Relaxed point defects in Mg3Sn3Ga8Al2P16 (P23)

Each is one defect in a periodic cell, named by the atoms that it adds and removes. Nearby atoms may have rearranged, and its site needn't be the most stable one. Unless it was free, the lattice is the bulk crystal's, which may come from another functional.

Ga in place of one Sn atom (Al8Ga33Mg12P64Sn11, charge -1), relaxed in r2SCAN:
128
Lattice="11.2025 11.2025 0 11.2025 0 -11.2025 0 11.2025 -11.2025" pbc="T T T"
P 12.61 12.616 -20.999
P 20.997 21.005 -20.996
P 15.342 15.51 -20.939
P 18.18 18.182 -20.869
Ga 11.209 11.212 -19.693
Al 14.037 14.057 -19.636
Ga 16.765 16.778 -19.56
Al 19.587 19.591 -19.599
P 12.577 9.828 -18.331
P 9.823 12.581 -18.333
P 15.415 12.754 -18.201
P 12.739 15.42 -18.185
P 18.2 15.402 -18.221
P 15.397 18.206 -18.219
P 20.866 18.194 -18.179
P 18.182 20.867 -18.186
Sn 11.207 8.397 -16.792
Mg 8.389 11.205 -16.806
Mg 14.019 11.205 -16.809
Sn 11.213 14.003 -16.804
Ga 16.802 14.085 -16.813
Ga 14.088 16.805 -16.813
Ga 19.518 16.8 -16.809
Ga 16.797 19.515 -16.812
P 12.743 6.981 -15.423
P 15.424 9.664 -15.41
P 6.972 12.735 -15.415
P 18.176 12.734 -15.421
P 9.665 15.416 -15.429
P 15.4 15.398 -15.4
P 20.873 15.427 -15.425
P 12.741 18.188 -15.429
P 18.21 18.213 -15.402
P 15.433 20.874 -15.418
P 9.818 9.83 -15.271
P 12.585 12.57 -15.27
Ga 16.808 16.804 -14.088
Mg 11.239 5.574 -13.979
Ga 8.422 8.408 -13.983
Al 14.039 8.353 -13.984
Sn 5.594 11.209 -13.981
Sn 16.806 11.196 -13.993
Al 8.384 14.019 -14.013
Ga 13.991 13.987 -13.993
Al 19.595 14.015 -14.022
Mg 11.2 16.806 -14.019
Al 14.013 19.597 -14.02
Ga 11.21 11.191 -13.907
P 15.339 6.902 -12.672
P 6.984 15.432 -12.74
P 18.196 15.431 -12.739
P 15.415 18.179 -12.743
P 9.839 7.13 -12.581
P 7.139 9.82 -12.576
P 12.613 9.783 -12.606
P 18.334 9.813 -12.566
P 4.064 12.597 -12.572
P 9.795 12.606 -12.613
P 15.271 12.585 -12.575
P 21.005 12.622 -12.609
P 12.576 15.274 -12.583
P 9.828 18.334 -12.581
P 12.608 21 -12.607
P 12.65 4.146 -12.499
Ga 11.24 2.75 -11.227
Sn 8.42 5.601 -11.199
Ga 14.006 5.602 -11.205
Mg 5.6 8.395 -11.208
Ga 11.244 8.448 -11.173
Mg 16.765 8.352 -11.234
Ga 2.714 11.214 -11.201
Ga 8.492 11.198 -11.196
Ga 13.918 11.192 -11.204
Ga 19.694 11.209 -11.207
Ga 11.199 13.912 -11.203
Mg 16.809 14.013 -11.208
Mg 5.562 14.059 -11.18
Sn 8.397 16.804 -11.199
Sn 14 16.805 -11.199
Ga 11.2 19.694 -11.201
P 12.656 7.054 -9.902
P 9.836 4.065 -9.82
P 4.073 9.827 -9.826
P 9.805 9.785 -9.8
P 15.274 9.816 -9.829
P 7.123 12.59 -9.837
P 12.609 12.604 -9.798
P 18.333 12.58 -9.823
P 9.83 15.271 -9.821
P 12.576 18.34 -9.818
P 6.985 6.979 -9.67
P 15.425 15.427 -9.667
Ga 13.964 8.371 -8.459
Ga 11.205 11.191 -8.486
Ga 8.42 2.792 -8.418
Mg 11.239 5.626 -8.434
Ga 2.788 8.422 -8.411
Al 8.394 8.39 -8.392
Sn 5.602 11.211 -8.398
Sn 16.795 11.196 -8.404
Ga 8.413 13.987 -8.417
Al 14.015 14.013 -8.393
Mg 11.198 16.804 -8.391
Ga 5.605 5.602 -8.315
P 12.592 9.811 -7.142
P 9.827 12.578 -7.135
P 7.007 4.195 -7.001
P 4.197 7.007 -7.005
P 9.671 6.979 -6.985
P 6.979 9.664 -6.986
P 15.426 12.744 -6.984
P 12.738 15.416 -6.977
Ga 5.593 2.89 -5.589
Ga 2.886 5.598 -5.594
Ga 8.316 5.607 -5.595
Ga 5.603 8.321 -5.593
Sn 11.201 8.404 -5.606
Mg 8.393 11.203 -5.608
Mg 14.007 11.202 -5.606
Sn 11.205 13.995 -5.591
P 4.194 4.199 -4.185
P 6.999 7.007 -4.184
P 9.822 9.832 -4.07
P 12.597 12.585 -4.06
Ga 5.562 5.631 -2.844
Ga 8.414 8.417 -2.787
Ga 2.759 2.833 -2.746
Ga 11.205 11.212 -2.715

Mg in place of one Al atom (Al7Ga32Mg13P64Sn12, charge -1), relaxed in r2SCAN:
128
Lattice="11.2025 11.2025 0 11.2025 0 -11.2025 0 11.2025 -11.2025" pbc="T T T"
P 12.533 12.53 -21.074
P 20.973 20.98 -21.01
P 15.493 15.485 -20.912
P 18.2 18.205 -20.87
Ga 11.177 11.189 -19.727
Mg 13.99 13.989 -19.626
Al 19.594 19.597 -19.597
Ga 16.81 16.823 -19.545
P 12.568 9.836 -18.343
P 9.835 12.583 -18.334
P 18.204 15.409 -18.211
P 15.396 18.204 -18.201
P 20.866 18.195 -18.177
P 18.188 20.867 -18.18
P 15.483 12.701 -18.123
P 12.697 15.481 -18.12
Sn 11.202 8.411 -16.806
Mg 8.4 11.214 -16.811
Mg 14.02 11.209 -16.813
Sn 11.208 14.033 -16.799
Ga 16.821 14.062 -16.799
Ga 14.064 16.806 -16.787
Ga 19.519 16.802 -16.807
Ga 16.8 19.519 -16.806
P 12.737 6.989 -15.429
P 15.427 9.669 -15.426
P 6.972 12.731 -15.413
P 18.198 12.737 -15.404
P 9.646 15.415 -15.417
P 15.408 15.395 -15.401
P 20.871 15.426 -15.423
P 12.742 18.199 -15.408
P 18.209 18.211 -15.397
P 15.433 20.871 -15.414
P 9.818 9.831 -15.269
P 12.579 12.578 -15.276
Ga 16.801 16.799 -14.086
Mg 11.212 5.6 -14.007
Ga 8.414 8.414 -13.987
Al 14.018 8.397 -14.027
Sn 5.594 11.205 -13.983
Sn 16.803 11.204 -14.005
Al 8.382 14.019 -14.014
Ga 13.992 13.989 -14.001
Al 19.594 14.013 -14.018
Mg 11.197 16.8 -14.024
Al 14.011 19.594 -14.017
Ga 11.202 11.213 -13.918
P 15.411 6.99 -12.764
P 6.986 15.429 -12.744
P 18.198 15.433 -12.74
P 15.42 18.184 -12.74
P 12.581 4.073 -12.569
P 9.83 7.132 -12.58
P 7.137 9.82 -12.571
P 12.606 9.796 -12.616
P 18.33 9.815 -12.583
P 4.056 12.575 -12.563
P 9.787 12.609 -12.608
P 15.269 12.585 -12.579
P 20.978 12.602 -12.637
P 12.577 15.272 -12.585
P 9.823 18.325 -12.588
P 12.599 20.971 -12.63
Ga 11.19 2.674 -11.227
Sn 8.416 5.593 -11.194
Sn 14.04 5.601 -11.197
Mg 5.594 8.401 -11.197
Mg 16.796 8.386 -11.215
Ga 11.213 8.484 -11.2
Ga 2.676 11.176 -11.215
Ga 8.484 11.205 -11.19
Ga 13.918 11.199 -11.207
Ga 19.682 11.2 -11.212
Ga 11.197 13.917 -11.205
Mg 5.6 14.022 -11.205
Mg 16.807 14.015 -11.213
Sn 8.396 16.804 -11.198
Sn 13.999 16.807 -11.205
Ga 11.194 19.682 -11.206
P 9.841 4.054 -9.829
P 12.584 7.127 -9.827
P 4.073 9.836 -9.821
P 9.798 9.789 -9.798
P 15.273 9.822 -9.826
P 7.124 12.576 -9.819
P 12.606 12.604 -9.8
P 18.33 12.582 -9.827
P 9.826 15.272 -9.821
P 12.576 18.336 -9.819
P 6.987 6.977 -9.671
P 15.421 15.427 -9.67
Ga 11.2 11.197 -8.486
Ga 8.428 2.783 -8.416
Mg 11.208 5.595 -8.386
Ga 2.785 8.431 -8.418
Al 8.395 8.382 -8.389
Ga 13.989 8.406 -8.413
Sn 5.603 11.204 -8.359
Sn 16.807 11.197 -8.399
Ga 8.404 13.995 -8.416
Al 14.013 14.015 -8.397
Mg 11.197 16.806 -8.392
Ga 5.602 5.603 -8.319
P 12.58 9.821 -7.13
P 9.822 12.582 -7.137
P 7.005 4.193 -7.01
P 4.191 7.006 -7.011
P 9.664 6.981 -6.982
P 6.995 9.641 -6.987
P 15.425 12.742 -6.989
P 12.736 15.415 -6.976
Ga 5.601 2.882 -5.599
Ga 2.883 5.602 -5.6
Ga 8.319 5.599 -5.602
Ga 5.602 8.319 -5.604
Sn 11.201 8.391 -5.599
Mg 8.385 11.2 -5.612
Mg 14.014 11.199 -5.605
Sn 11.2 13.995 -5.594
P 4.192 4.191 -4.196
P 7.003 7.005 -4.201
P 9.814 9.825 -4.081
P 12.589 12.573 -4.069
Ga 5.599 5.602 -2.885
Ga 2.783 2.787 -2.773
Ga 8.412 8.411 -2.792
Ga 11.198 11.194 -2.722
